Relaxed structures from a DFT study of Mo(NMe2)4 adsorbed on hydroxylated α-Al2O3(0001), with 15.3 bridging OH per nm²

They can include metastable forms and reference structures, such as a clean host or a free molecule. Learned potentials proposed many of the starting structures, and made any amorphous part.

A slab (Al49C8H45MoN4O84), relaxed in r2SCAN+rVV10 with the first 35 atoms held:
191
Lattice="12.5758 0 0 -6.2879 10.891 0 0 0 31" pbc="T T F"
Al 0.001 0 5
Al 8.085 1.556 5
Al 3.594 3.112 5
Al -0.897 4.668 5
Al 7.187 6.224 5
Al 2.696 7.78 5
Al -1.796 9.335 5
O 11.002 0.59 5.137
O 1.299 1.069 5.137
O 3.871 1.453 5.137
O 6.511 2.146 5.137
O 9.383 2.625 5.137
O -0.621 3.009 5.137
O 2.019 3.702 5.137
O 4.892 4.181 5.137
O 7.464 4.565 5.137
O -2.472 5.258 5.137
O 0.401 5.737 5.137
O 2.972 6.121 5.137
O 5.612 6.814 5.137
O -4.091 7.293 5.137
O -1.519 7.677 5.137
O 1.121 8.369 5.137
O 3.994 8.848 5.137
O 6.565 9.233 5.137
O -3.37 9.925 5.137
O -0.498 10.404 5.137
O 2.074 10.789 5.137
Al 5.391 1.038 6.002
Al 0.899 2.594 6.002
Al 8.984 4.149 6.002
Al 4.492 5.705 6.002
Al 0.001 7.261 6.002
Al -4.49 8.817 6.002
Al 3.594 10.373 6.002
Al 2.696 0.519 6.281
Al 10.78 2.075 6.28
Al 6.289 3.631 6.281
Al 1.797 5.187 6.281
Al -2.694 6.742 6.281
Al 5.391 8.298 6.281
Al 0.899 9.854 6.28
O 4.275 0.066 7.281
O 6.788 0.559 7.277
O 9.598 0.933 7.278
O -0.216 1.622 7.281
O 2.297 2.115 7.279
O 5.106 2.489 7.28
O 7.868 3.177 7.281
O 10.382 3.67 7.278
O 0.615 4.045 7.279
O 3.377 4.733 7.282
O 5.891 5.227 7.279
O 8.699 5.6 7.279
O -1.114 6.288 7.28
O 1.399 6.783 7.278
O 4.209 7.156 7.279
O 6.97 7.845 7.281
O -3.092 8.339 7.278
O -0.283 8.712 7.278
O 2.479 9.4 7.28
O 4.993 9.894 7.278
O -4.775 10.268 7.279
Al 8.085 1.554 8.15
Al -0.897 4.666 8.15
Al -1.795 9.335 8.149
Al 0.002 -0.001 8.151
Al 3.594 3.11 8.154
Al 7.188 6.223 8.152
Al 2.697 7.778 8.15
Al 5.386 1.039 8.613
Al 0.897 2.593 8.612
Al 8.979 4.15 8.611
Al 4.49 5.704 8.612
Al -0.001 7.262 8.61
Al -4.493 8.818 8.612
Al 3.591 10.373 8.61
O 8.361 0.121 9.46
O 11.185 0.477 9.466
O 1.112 0.964 9.467
O 3.867 1.675 9.467
O 6.694 2.034 9.468
O 9.197 2.521 9.465
O -0.621 3.234 9.464
O 2.201 3.589 9.471
O 4.705 4.074 9.468
O 7.461 4.788 9.466
O -2.289 5.145 9.467
O 0.214 5.633 9.466
O 2.971 6.345 9.463
O 5.795 6.701 9.47
O 8.297 7.186 9.464
O -1.52 7.9 9.459
O 1.305 8.257 9.468
O 3.808 8.744 9.466
O 6.565 9.456 9.467
O -3.19 9.814 9.471
O -0.684 10.299 9.463
Al 2.694 0.518 10.402
Al 10.779 2.074 10.384
Al 6.289 3.628 10.39
Al 1.798 5.186 10.384
Al -2.695 6.741 10.382
Al 5.391 8.297 10.388
Al 0.9 9.853 10.385
Al 12.552 0.019 10.719
Al 8.064 1.576 10.72
Al 3.571 3.125 10.726
Al -0.921 4.689 10.72
Al 7.165 6.243 10.725
Al 2.673 7.801 10.722
Al -1.816 9.353 10.716
O 6.942 0.44 11.602
H 4.817 0.607 11.632
O 9.605 1.099 11.567
O -0.423 1.547 11.618
O 2.453 1.998 11.618
H 0.332 2.161 11.618
O 5.116 2.654 11.569
O 7.663 3.096 11.631
O -2.045 3.556 11.609
O 0.619 4.218 11.58
O 3.175 4.659 11.617
O 6.039 5.111 11.612
H 3.931 5.272 11.636
O 8.706 5.767 11.569
O -1.321 6.21 11.628
O 1.55 6.667 11.611
O 4.214 7.323 11.57
O 6.764 7.766 11.632
O -2.944 8.219 11.594
O -0.278 8.878 11.57
O 2.273 9.321 11.629
O 5.141 9.779 11.613
O -4.778 10.448 11.59
O -2.215 10.871 11.626
H 8.416 3.711 11.653
H -0.571 6.829 11.65
H 7.517 8.381 11.657
H 3.027 9.935 11.65
H 7.343 0.149 12.425
H -1.647 3.27 12.435
H 6.43 4.823 12.44
H 1.953 6.387 12.436
H -2.551 7.93 12.421
H 5.548 9.495 12.435
H 9.768 1.361 12.472
H 2.783 1.745 12.491
H 5.275 2.891 12.483
H 0.754 4.534 12.473
H 8.876 6.03 12.474
H 4.379 7.59 12.474
H -0.123 9.155 12.473
H -4.649 10.78 12.48
H 0.887 2.363 13.711
H 3.035 3.724 13.737
H 5.341 0.719 13.822
H -3.201 9.789 13.754
H -4.46 8.656 14.283
H 6.819 1.386 14.538
H -2.749 8.244 14.498
C -3.475 9.076 14.536
H 0.301 10.519 14.465
C 6.066 0.587 14.629
C 1.205 1.953 14.676
C 3.227 3.254 14.711
H 0.791 0.943 14.757
N 2.66 1.909 14.776
H 4.31 3.206 14.859
H 0.759 2.573 15.47
H 2.808 3.911 15.49
N -3.468 9.71 15.842
N 5.404 0.618 15.92
Mo 3.468 0.637 16.032
H -2.774 7.981 16.861
H -4.529 8.204 16.871
C -3.569 8.739 16.916
H 0.467 10.159 16.85
C 6.306 0.261 17.001
H 7.133 0.983 17.075
H 1.154 0.258 17.843
N 2.978 1.29 17.782
H -3.504 9.238 17.884
H 5.771 0.258 17.951
H 4.627 2.572 17.972
C 1.705 1 18.423
H 1.081 1.9 18.519
C 3.696 2.34 18.491
H 3.102 3.26 18.571
H 1.856 0.601 19.436
H 3.943 2.022 19.514

A slab (Al49C8H45MoN4O84), relaxed in r2SCAN+rVV10 with the first 35 atoms held:
191
Lattice="12.5758 0 0 -6.2879 10.891 0 0 0 31" pbc="T T F"
Al 0.001 0 5
Al 8.085 1.556 5
Al 3.594 3.112 5
Al -0.897 4.668 5
Al 7.187 6.224 5
Al 2.696 7.78 5
Al -1.796 9.335 5
O 11.002 0.59 5.137
O 1.299 1.069 5.137
O 3.871 1.453 5.137
O 6.511 2.146 5.137
O 9.383 2.625 5.137
O -0.621 3.009 5.137
O 2.019 3.702 5.137
O 4.892 4.181 5.137
O 7.464 4.565 5.137
O -2.472 5.258 5.137
O 0.401 5.737 5.137
O 2.972 6.121 5.137
O 5.612 6.814 5.137
O -4.091 7.293 5.137
O -1.519 7.677 5.137
O 1.121 8.369 5.137
O 3.994 8.848 5.137
O 6.565 9.233 5.137
O -3.37 9.925 5.137
O -0.498 10.404 5.137
O 2.074 10.789 5.137
Al 5.391 1.038 6.002
Al 0.899 2.594 6.002
Al 8.984 4.149 6.002
Al 4.492 5.705 6.002
Al 0.001 7.261 6.002
Al -4.49 8.817 6.002
Al 3.594 10.373 6.002
Al 2.696 0.519 6.281
Al 10.78 2.075 6.281
Al 6.289 3.631 6.28
Al 1.797 5.187 6.281
Al -2.694 6.743 6.28
Al 5.39 8.299 6.281
Al 0.899 9.854 6.281
O 4.275 0.066 7.281
O 6.789 0.559 7.278
O 9.598 0.933 7.279
O -0.216 1.621 7.282
O 2.297 2.115 7.279
O 5.106 2.489 7.279
O 7.869 3.177 7.279
O 10.383 3.671 7.279
O 0.615 4.045 7.279
O 3.376 4.733 7.281
O 5.89 5.226 7.277
O 8.7 5.601 7.277
O -1.114 6.289 7.281
O 1.399 6.782 7.279
O 4.207 7.156 7.278
O 6.97 7.845 7.279
O -3.092 8.339 7.278
O -0.283 8.712 7.279
O 2.478 9.401 7.281
O 4.992 9.895 7.278
O -4.775 10.268 7.279
Al 8.086 1.555 8.149
Al 7.188 6.222 8.147
Al 3.594 3.111 8.152
Al -0.896 4.666 8.152
Al 2.696 7.779 8.151
Al -1.796 9.334 8.151
Al -6.287 10.889 8.153
Al 5.386 1.039 8.611
Al 0.896 2.594 8.613
Al 8.982 4.151 8.61
Al 4.488 5.706 8.611
Al -0.002 7.262 8.612
Al -4.495 8.819 8.611
Al 3.592 10.373 8.611
O 8.361 0.123 9.463
O 11.184 0.479 9.47
O 1.112 0.964 9.469
O 3.869 1.677 9.466
O 6.694 2.035 9.466
O 9.197 2.522 9.466
O -0.622 3.233 9.465
O 2.202 3.59 9.471
O 4.704 4.075 9.464
O 7.464 4.788 9.457
O -2.288 5.146 9.469
O 0.214 5.633 9.467
O 2.973 6.344 9.468
O 5.792 6.701 9.466
O 8.3 7.187 9.462
O -1.52 7.901 9.465
O 1.304 8.256 9.469
O 3.806 8.742 9.464
O 6.562 9.456 9.462
O -3.187 9.813 9.468
O -0.685 10.3 9.466
Al 2.696 0.518 10.389
Al 10.782 2.073 10.387
Al 6.288 3.631 10.381
Al 1.797 5.186 10.389
Al -2.693 6.742 10.388
Al 5.386 8.294 10.392
Al 0.898 9.854 10.383
Al 12.555 0.018 10.726
Al 8.061 1.579 10.719
Al 3.572 3.134 10.725
Al -0.92 4.689 10.723
Al 7.166 6.243 10.712
Al 2.678 7.797 10.723
Al -1.819 9.356 10.722
O 6.936 0.446 11.609
O 9.599 1.106 11.578
O -0.423 1.54 11.631
O 2.447 2 11.612
O 5.113 2.659 11.57
O 7.662 3.1 11.627
O -2.042 3.554 11.614
H 8.413 3.717 11.649
O 0.621 4.214 11.572
O 3.171 4.656 11.631
O 6.043 5.111 11.591
O 8.703 5.769 11.569
O -1.322 6.21 11.63
O 1.551 6.669 11.615
O 4.21 7.342 11.6
O 6.769 7.768 11.609
O -2.944 8.224 11.61
H 7.518 8.388 11.612
O -0.277 8.882 11.573
O 2.276 9.332 11.613
O 5.137 9.778 11.598
H 3.03 9.946 11.615
O -4.766 10.431 11.566
O -2.219 10.877 11.631
H 4.822 0.601 11.652
H 0.332 2.152 11.653
H 3.92 5.276 11.655
H -0.569 6.825 11.655
H 7.338 0.165 12.434
H 2.839 1.712 12.439
H -1.633 3.271 12.435
H 6.44 4.821 12.415
H 1.963 6.38 12.433
H -2.553 7.939 12.44
H 9.745 1.424 12.469
H 5.285 2.923 12.474
H 0.784 4.485 12.475
H 8.86 6.042 12.473
H 4.347 7.663 12.499
H -0.128 9.167 12.475
H 5.467 9.491 12.453
H -4.599 10.663 12.479
H 3.763 10.339 13.721
H 5.072 5.788 13.845
H 7.292 8.227 13.807
H 2.334 8.332 13.757
H 6.116 4.488 14.476
H 4.351 4.375 14.622
H -3.855 7.485 14.551
C -4.594 8.3 14.649
H -4.035 9.244 14.561
C 5.199 5.075 14.662
C 2.811 8.033 14.698
C 4.181 10.004 14.677
H 5.204 10.386 14.749
H 2.821 6.941 14.763
N 4.181 8.546 14.763
H 2.192 8.418 15.524
H 3.586 10.457 15.485
N 5.256 5.766 15.937
N 7.269 8.222 15.909
Mo 5.401 7.695 16.044
H 6.456 4.292 16.886
C 5.522 4.853 17.034
H -3.686 7.329 16.951
C -4.393 8.168 17.038
H 4.712 4.115 17.134
H -3.795 9.089 17.103
N 4.752 8.251 17.776
H 5.92 9.992 17.827
H 5.596 5.405 17.972
H 3.353 6.702 17.969
H 7.629 8.057 17.971
C 5.129 9.509 18.402
C 3.651 7.616 18.484
H 4.278 10.201 18.474
H 2.776 8.277 18.557
H 5.499 9.344 19.424
H 3.945 7.353 19.511

A slab (Al49C8H45MoN4O84), relaxed in r2SCAN+rVV10 with the first 35 atoms held:
191
Lattice="12.5758 0 0 -6.2879 10.891 0 0 0 31" pbc="T T F"
Al 0.001 0 5
Al 8.085 1.556 5
Al 3.594 3.112 5
Al -0.897 4.668 5
Al 7.187 6.224 5
Al 2.696 7.78 5
Al -1.796 9.335 5
O 11.002 0.59 5.137
O 1.299 1.069 5.137
O 3.871 1.453 5.137
O 6.511 2.146 5.137
O 9.383 2.625 5.137
O -0.621 3.009 5.137
O 2.019 3.702 5.137
O 4.892 4.181 5.137
O 7.464 4.565 5.137
O -2.472 5.258 5.137
O 0.401 5.737 5.137
O 2.972 6.121 5.137
O 5.612 6.814 5.137
O -4.091 7.293 5.137
O -1.519 7.677 5.137
O 1.121 8.369 5.137
O 3.994 8.848 5.137
O 6.565 9.233 5.137
O -3.37 9.925 5.137
O -0.498 10.404 5.137
O 2.074 10.789 5.137
Al 5.391 1.038 6.002
Al 0.899 2.594 6.002
Al 8.984 4.149 6.002
Al 4.492 5.705 6.002
Al 0.001 7.261 6.002
Al -4.49 8.817 6.002
Al 3.594 10.373 6.002
Al 2.696 0.519 6.28
Al 10.78 2.075 6.281
Al 6.289 3.631 6.281
Al 1.797 5.187 6.281
Al -2.694 6.743 6.281
Al 5.39 8.298 6.281
Al 0.899 9.854 6.281
O 4.275 0.066 7.28
O 6.789 0.559 7.278
O 9.598 0.933 7.279
O -0.216 1.621 7.281
O 2.298 2.116 7.279
O 5.107 2.489 7.278
O 7.869 3.177 7.281
O 10.382 3.671 7.278
O 0.615 4.045 7.279
O 3.376 4.733 7.282
O 5.89 5.227 7.277
O 8.7 5.601 7.278
O -1.114 6.289 7.281
O 1.399 6.782 7.279
O 4.207 7.156 7.28
O 6.97 7.845 7.28
O -3.092 8.339 7.278
O -0.283 8.712 7.279
O 2.479 9.4 7.281
O 4.992 9.894 7.278
O -4.774 10.268 7.279
Al 7.187 6.222 8.149
Al -1.794 9.334 8.149
Al 8.087 1.555 8.151
Al 3.595 3.111 8.15
Al -0.896 4.666 8.151
Al 2.695 7.777 8.154
Al -6.287 10.89 8.151
Al 5.388 1.039 8.61
Al 0.897 2.595 8.612
Al 8.981 4.15 8.611
Al 4.486 5.707 8.613
Al -0.001 7.26 8.612
Al -4.494 8.818 8.61
Al 3.591 10.372 8.612
O 8.361 0.121 9.464
O 11.186 0.477 9.467
O 1.114 0.965 9.467
O 3.869 1.677 9.462
O 6.695 2.034 9.469
O 9.196 2.52 9.466
O -0.622 3.231 9.463
O 2.199 3.588 9.476
O 4.708 4.075 9.462
O 7.462 4.789 9.462
O -2.289 5.144 9.468
O 0.214 5.631 9.467
O 2.968 6.345 9.467
O 5.795 6.702 9.468
O 8.298 7.189 9.463
O -1.522 7.9 9.462
O 1.305 8.257 9.469
O 3.807 8.744 9.468
O 6.564 9.457 9.464
O -3.187 9.813 9.468
O -0.685 10.301 9.463
Al 2.697 0.518 10.385
Al 10.78 2.072 10.384
Al 6.291 3.63 10.386
Al 1.793 5.184 10.404
Al -2.695 6.74 10.385
Al 5.391 8.298 10.388
Al 0.9 9.853 10.384
Al 12.556 0.021 10.721
Al 8.063 1.576 10.723
Al 3.575 3.132 10.718
Al -0.916 4.684 10.72
Al 7.164 6.245 10.718
Al 2.673 7.799 10.727
Al -1.819 9.355 10.719
O 6.938 0.444 11.611
H 4.829 0.597 11.646
O 9.604 1.1 11.569
O -0.423 1.543 11.623
O 2.46 1.998 11.62
H 0.321 2.168 11.641
O 5.116 2.656 11.567
O 7.664 3.098 11.63
O -2.041 3.552 11.611
O 0.613 4.23 11.596
O 3.186 4.659 11.612
O 6.043 5.111 11.611
H 3.936 5.278 11.63
O 8.704 5.771 11.566
O -1.318 6.212 11.622
O 1.547 6.671 11.615
H -0.564 6.826 11.626
O 4.217 7.323 11.569
O 6.766 7.765 11.628
O -2.94 8.222 11.613
H 7.519 8.38 11.65
O -0.276 8.883 11.561
O 2.273 9.322 11.63
O 5.144 9.78 11.611
O -4.767 10.438 11.57
O -2.216 10.877 11.628
H 8.418 3.713 11.653
H 3.026 9.937 11.651
H 7.337 0.154 12.436
H 2.889 1.692 12.423
H -1.633 3.262 12.431
H 6.445 4.826 12.435
H -2.536 7.937 12.437
H 5.54 9.494 12.438
H 9.771 1.368 12.473
H 5.285 2.916 12.472
H 0.681 4.515 12.517
H 8.844 6.066 12.465
H 1.908 6.384 12.457
H 4.384 7.575 12.477
H -0.121 9.165 12.462
H -4.603 10.703 12.474
H 1.076 2.599 13.679
H -2.169 5.105 13.747
H 2.72 4.513 13.831
H -0.018 7.185 13.8
H 9.114 4.053 14.353
H -0.968 8.55 14.432
H 8.955 5.811 14.498
H 0.809 8.581 14.506
C 0.664 2.95 14.631
C 9.678 4.978 14.552
C -0.073 7.926 14.601
H -0.396 2.685 14.654
N 0.823 4.395 14.769
C 2.239 4.762 14.786
H 2.34 5.839 14.95
H 1.174 2.405 15.442
H 2.785 4.243 15.59
N -2.238 4.948 15.843
N -0.11 7.275 15.897
Mo -0.347 5.355 16.017
H -1.257 8.798 16.833
H 8.725 4.123 16.926
C 9.382 5.005 16.936
H 8.734 5.892 16.868
C -0.33 8.222 16.975
H 0.495 8.946 17.035
H -1.036 3.085 17.796
N 0.222 4.763 17.764
H -2.673 5.03 17.894
H -0.393 7.698 17.929
H 1.702 6.231 17.977
C -0.233 3.528 18.386
H 0.579 2.793 18.476
C 1.343 5.339 18.491
H 2.178 4.63 18.586
H -0.614 3.717 19.4
H 1.044 5.625 19.509

A slab (Al49C8H45MoN4O84), relaxed in r2SCAN+rVV10 with the first 35 atoms held:
191
Lattice="12.5758 0 0 -6.2879 10.891 0 0 0 31" pbc="T T F"
Al 0.001 0 5
Al 8.085 1.556 5
Al 3.594 3.112 5
Al -0.897 4.668 5
Al 7.187 6.224 5
Al 2.696 7.78 5
Al -1.796 9.335 5
O 11.002 0.59 5.137
O 1.299 1.069 5.137
O 3.871 1.453 5.137
O 6.511 2.146 5.137
O 9.383 2.625 5.137
O -0.621 3.009 5.137
O 2.019 3.702 5.137
O 4.892 4.181 5.137
O 7.464 4.565 5.137
O -2.472 5.258 5.137
O 0.401 5.737 5.137
O 2.972 6.121 5.137
O 5.612 6.814 5.137
O -4.091 7.293 5.137
O -1.519 7.677 5.137
O 1.121 8.369 5.137
O 3.994 8.848 5.137
O 6.565 9.233 5.137
O -3.37 9.925 5.137
O -0.498 10.404 5.137
O 2.074 10.789 5.137
Al 5.391 1.038 6.002
Al 0.899 2.594 6.002
Al 8.984 4.149 6.002
Al 4.492 5.705 6.002
Al 0.001 7.261 6.002
Al -4.49 8.817 6.002
Al 3.594 10.373 6.002
Al 2.695 0.52 6.281
Al 10.78 2.075 6.281
Al 6.289 3.631 6.281
Al 1.797 5.187 6.28
Al -2.694 6.743 6.281
Al 5.391 8.298 6.281
Al 0.899 9.854 6.28
O 4.275 0.066 7.281
O 6.789 0.559 7.278
O 9.598 0.933 7.279
O -0.216 1.621 7.281
O 2.297 2.115 7.277
O 5.106 2.488 7.279
O 7.868 3.177 7.281
O 10.381 3.671 7.278
O 0.615 4.045 7.278
O 3.377 4.733 7.28
O 5.891 5.227 7.279
O 8.699 5.601 7.279
O -1.115 6.289 7.279
O 1.399 6.783 7.277
O 4.209 7.157 7.279
O 6.971 7.845 7.282
O -3.092 8.339 7.278
O -0.284 8.712 7.279
O 2.479 9.401 7.281
O 4.993 9.894 7.279
O -4.775 10.268 7.28
Al -0.897 4.667 8.149
Al -1.796 9.335 8.149
Al 0.002 -0.001 8.151
Al 8.086 1.554 8.151
Al 3.593 3.11 8.151
Al 7.188 6.223 8.152
Al 2.697 7.778 8.151
Al 5.386 1.039 8.612
Al 0.896 2.593 8.611
Al 8.98 4.151 8.612
Al 4.49 5.705 8.611
Al -0.002 7.263 8.61
Al -4.493 8.818 8.613
Al 3.592 10.373 8.611
O 8.362 0.121 9.464
O 11.186 0.478 9.468
O 1.114 0.967 9.47
O 3.865 1.676 9.464
O 6.695 2.033 9.469
O 9.197 2.522 9.467
O -0.624 3.233 9.461
O 2.202 3.588 9.464
O 4.706 4.074 9.465
O 7.462 4.789 9.465
O -2.289 5.147 9.468
O 0.212 5.634 9.461
O 2.97 6.345 9.461
O 5.797 6.702 9.469
O 8.299 7.189 9.469
O -1.521 7.9 9.463
O 1.305 8.257 9.468
O 3.808 8.744 9.467
O 6.565 9.457 9.466
O -3.188 9.813 9.471
O -0.681 10.299 9.463
Al 2.695 0.519 10.399
Al 10.781 2.074 10.387
Al 6.289 3.631 10.389
Al 1.796 5.186 10.378
Al -2.694 6.742 10.388
Al 5.391 8.297 10.389
Al 0.902 9.853 10.384
Al 12.554 0.02 10.721
Al 8.064 1.578 10.722
Al 3.57 3.129 10.722
Al -0.921 4.689 10.719
Al 7.165 6.244 10.725
Al 2.673 7.799 10.723
Al -1.814 9.352 10.717
O 6.946 0.442 11.616
H 4.825 0.614 11.611
O 9.605 1.102 11.57
O -0.421 1.543 11.625
O 2.46 2.001 11.632
H 0.331 2.159 11.639
O 5.116 2.654 11.56
O 7.661 3.098 11.631
O -2.042 3.556 11.613
O 0.624 4.215 11.555
O 3.169 4.658 11.611
O 6.036 5.112 11.607
H 3.921 5.276 11.627
O 8.707 5.769 11.57
O -1.319 6.21 11.629
O 1.548 6.666 11.61
H -0.564 6.822 11.649
O 4.215 7.321 11.568
O 6.763 7.765 11.632
O -2.938 8.226 11.616
O -0.274 8.879 11.567
O 2.275 9.321 11.629
O 5.141 9.779 11.611
H 3.032 9.932 11.649
O -4.772 10.444 11.582
O -2.206 10.879 11.611
H 8.413 3.714 11.654
H 7.515 8.381 11.661
H 7.368 0.142 12.425
H -1.642 3.277 12.44
H 6.411 4.823 12.442
H 1.946 6.376 12.434
H -2.534 7.931 12.435
H 5.538 9.493 12.437
H 9.77 1.373 12.473
H 2.855 1.768 12.482
H 5.287 2.851 12.48
H 0.782 4.482 12.459
H 8.873 6.026 12.476
H 4.386 7.568 12.476
H -0.106 9.14 12.472
H -4.64 10.759 12.477
H 5.384 0.857 13.721
H 1.131 2.765 13.802
H 4.082 4.409 13.835
H -3.035 10.544 13.808
H 0.001 4.021 14.381
H 3.613 5.999 14.441
H -0.402 2.304 14.546
C 0.427 3.026 14.596
H 5.282 5.448 14.646
C 5.133 1.27 14.705
C 4.233 5.112 14.655
C 3.013 0.144 14.76
H 1.93 0.287 14.833
N 3.69 1.436 14.849
H 5.633 2.237 14.811
H 5.545 0.59 15.468
H -2.968 10.354 15.57
N 1.08 2.991 15.891
N 3.89 4.503 15.925
Mo 3 2.783 16.088
H -0.173 4.468 16.76
H 3.307 6.33 16.84
C 0.197 3.449 16.948
H -0.683 2.796 17.036
C 3.961 5.463 17.014
H 4.985 5.848 17.13
N 3.368 2.098 17.857
H 0.72 3.444 17.905
H 1.583 1.009 18.005
H 5.287 2.937 17.967
H 3.667 4.993 17.953
C 4.65 2.251 18.527
C 2.517 1.145 18.552
H 5.176 1.292 18.63
H 3.003 0.165 18.661
H 4.517 2.658 19.54
H 2.275 1.501 19.564
